Relaxed structures: P-3m1 SrMg2As2(0001) on R-3c LaAlO3(01-12)

5 cells of SrMg2As2(0001) on 3 of LaAlO3(01-12), with [1-100] along [2-201]; the film is strained by +3.0% and −0.9% in the plane and −0.5% along its normal. The learned potential PET-MAD placed the film on the substrate, for up to three pairs of terminations. DFT then relaxed up to 6 Å on each side of the interface, with the rest of the substrate held and the rest of the film rigid, and the same atoms of each slab alone.

The strained slab of P-3m1 SrMg2As2(0001) alone (30 As, 30 Mg and 15 Sr atoms), relaxed in r2SCAN+rVV10:
75
Lattice="5.3394 5.3496 0 -10.6788 5.3496 0 0 0 33.6" pbc="T T F"
Mg -1.144 1.097 6.903
Mg -4.348 4.307 6.903
Mg -0.076 5.377 6.903
Mg -7.552 7.516 6.903
Mg -3.28 8.586 6.903
As -1.871 3.575 7.472
As 2.401 4.645 7.472
As -9.346 5.715 7.472
As -5.075 6.785 7.472
As -0.803 7.855 7.472
Sr 0.632 2.874 9.468
Sr -6.843 5.013 9.468
Sr -2.571 6.083 9.468
Sr 1.7 7.153 9.468
Sr -5.775 9.293 9.468
As -1.149 1.09 11.371
As -4.353 4.3 11.371
As -0.081 5.37 11.371
As -7.556 7.51 11.371
As -3.285 8.58 11.371
Mg -1.875 3.57 12.176
Mg 2.397 4.64 12.176
Mg -9.35 5.71 12.176
Mg -5.079 6.78 12.176
Mg -0.807 7.85 12.176
Mg -1.143 1.099 14.071
Mg -4.346 4.308 14.071
Mg -0.075 5.378 14.071
Mg -7.55 7.518 14.071
Mg -3.279 8.588 14.071
As -1.868 3.579 14.875
As 2.404 4.649 14.875
As -9.343 5.719 14.875
As -5.072 6.789 14.875
As -0.8 7.859 14.875
Sr 0.626 2.87 16.802
Sr -6.849 5.01 16.802
Sr -2.577 6.08 16.802
Sr 1.694 7.15 16.802
Sr -5.781 9.29 16.802
As -1.15 1.089 18.727
As -4.354 4.298 18.727
As -0.082 5.368 18.727
As -7.558 7.508 18.727
As -3.286 8.578 18.727
Mg -1.875 3.57 19.53
Mg 2.397 4.64 19.53
Mg -9.35 5.71 19.53
Mg -5.079 6.78 19.53
Mg -0.807 7.85 19.53
Mg -1.143 1.099 21.425
Mg -4.346 4.308 21.425
Mg -0.075 5.378 21.425
Mg -7.55 7.518 21.425
Mg -3.279 8.588 21.425
As -1.868 3.579 22.229
As 2.404 4.649 22.229
As -9.343 5.719 22.229
As -5.072 6.789 22.229
As -0.8 7.859 22.229
Sr 0.621 2.865 24.132
Sr -6.854 5.005 24.132
Sr -2.583 6.075 24.132
Sr 1.689 7.145 24.132
Sr -5.786 9.285 24.132
As -1.146 1.094 26.128
As -4.35 4.304 26.128
As -0.078 5.374 26.128
As -7.553 7.514 26.128
As -3.282 8.584 26.128
Mg -1.873 3.573 26.697
Mg 2.399 4.643 26.697
Mg -9.348 5.713 26.697
Mg -5.076 6.782 26.697
Mg -0.805 7.852 26.697
